Relaxed crystal structures

GaVO4 (I-4), relaxed in HSE06:
{"group": "I-4", "cell": {"a": 5.523, "c": 8.041}, "sites": [["Ga", "2a", 0, 0, 0], ["V", "2c", 0, 0.5, 0.25], ["O", "8g", 0.073, 0.2604, 0.1297]]}

HoCrO4 (I41/amd), relaxed in HSE06:
{"group": "I4_1/amd", "origin": 2, "cell": {"a": 7.081, "c": 6.191}, "sites": [["Ho", "4a", 0, 0.75, 0.125], ["Cr", "4b", 0, 0.25, 0.375], ["O", "16h", 0, 0.068, 0.201]]}

GdAsO4 (I41/amd), relaxed in HSE06:
{"group": "I4_1/amd", "origin": 2, "cell": {"a": 7.166, "c": 6.355}, "sites": [["Gd", "4a", 0, 0.75, 0.125], ["As", "4b", 0, 0.25, 0.375], ["O", "16h", 0, 0.0707, 0.2039]]}

CrVO4 (Cmcm), relaxed in HSE06:
{"group": "Cmcm", "cell": {"a": 5.543, "b": 8.265, "c": 6.031}, "sites": [["Cr", "4a", 0, 0, 0], ["V", "4c", 0, 0.3547, 0.25], ["O", "8f", 0, 0.2355, 0.0336], ["O", "8g", 0.2344, 0.9759, 0.25]]}
